Relaxed structures: β-Ga2O3/β-AlIn0.5Ga0.5O3 on β-Al0.75In0.25GaO3(001)

Each layer is strained to the substrate's lattice, and an alloy is one ordered cell. In a superlattice, the layers' middles were held while the interfaces relaxed.

A superlattice of the two layers (Al10Ga25In5O60), relaxed in r2SCAN:
100
Lattice="12.268 0 0 0 3.037 0 5.6201 0 28.4307" pbc="T T T"
O 8.104 1.518 0.5
O 1.723 0 0.662
Ga 4.665 1.518 1.077
Al 10.957 0 1.224
O 11.846 1.518 1.426
O 5.613 0 1.491
Al 1.391 1.518 1.765
In 7.737 0 1.862
O 3.265 1.518 2.296
O 9.795 0 2.608
O 1.191 0 3.138
O 7.734 1.518 3.422
In 3.272 0 3.82
Al 9.595 1.518 4.039
O 5.345 0 4.295
O 11.43 1.518 4.286
Al 12.306 0 4.536
Ga 6.319 1.518 4.615
O 9.329 0 5.17
O 2.812 1.518 5.157
O 12.66 0 6.296
O 6.909 1.518 6.309
Al 9.683 0 6.93
Ga 3.401 1.518 6.851
O 4.379 0 7.198
O 10.555 1.518 7.165
Al 12.374 1.518 7.422
In 6.481 0 7.652
O 1.976 1.518 8.018
O 8.538 0 8.35
O 12.177 0 8.85
O 6.471 1.518 9.182
In 1.965 0 9.547
Al 8.341 1.518 9.778
O 4.068 0 10.001
O 10.16 1.518 10.035
Al 11.046 0 10.276
Ga 5.038 1.518 10.336
O 8.075 0 10.905
O 13.747 1.518 10.885
O 11.424 0 12.046
O 5.634 1.518 12.02
Ga 14.306 1.518 12.606
Al 8.43 0 12.653
O 3.039 0 12.84
O 9.316 1.518 12.943
Al 11.165 1.518 13.184
In 5.102 0 13.322
O 12.988 1.518 13.895
O 7.193 0 13.988
O 11.042 0 14.589
O 4.983 1.518 14.836
Ga 12.903 0 15.31
Ga 6.96 1.518 15.4
O 14.846 0 15.634
O 8.833 1.518 15.762
Ga 9.817 0 15.994
Ga 3.552 1.518 16.022
O 6.575 0 16.541
O 12.623 1.518 16.505
O 10.281 0 17.774
O 4.083 1.518 17.764
Ga 7.005 0 18.315
Ga 13.116 1.518 18.29
O 14.125 0 18.598
O 7.991 1.518 18.598
Ga 3.769 0 18.926
Ga 9.903 1.518 18.926
O 5.659 0 19.613
O 11.793 1.518 19.613
O 9.737 0 20.331
O 15.871 1.518 20.331
Ga 11.628 0 21.018
Ga 5.494 1.518 21.018
O 13.539 0 21.346
O 7.405 1.518 21.346
Ga 8.4 0 21.634
Ga 14.534 1.518 21.634
O 5.143 0 22.177
O 11.277 1.518 22.177
O 8.868 0 23.406
O 15.002 1.518 23.406
Ga 5.612 0 23.95
Ga 11.746 1.518 23.95
O 6.604 1.518 24.211
O 12.745 0 24.26
Ga 14.683 0 24.572
Ga 8.494 1.518 24.555
O 10.397 1.518 25.232
O 16.548 0 25.274
O 8.332 0 25.957
O 14.507 1.518 25.984
Ga 10.213 0 26.603
Ga 16.387 1.518 26.735
O 6.038 1.518 26.949
O 12.11 0 26.993
Ga 13.125 1.518 27.216
Ga 7.006 0 27.291
O 9.834 1.518 27.757
O 16.121 0 27.924
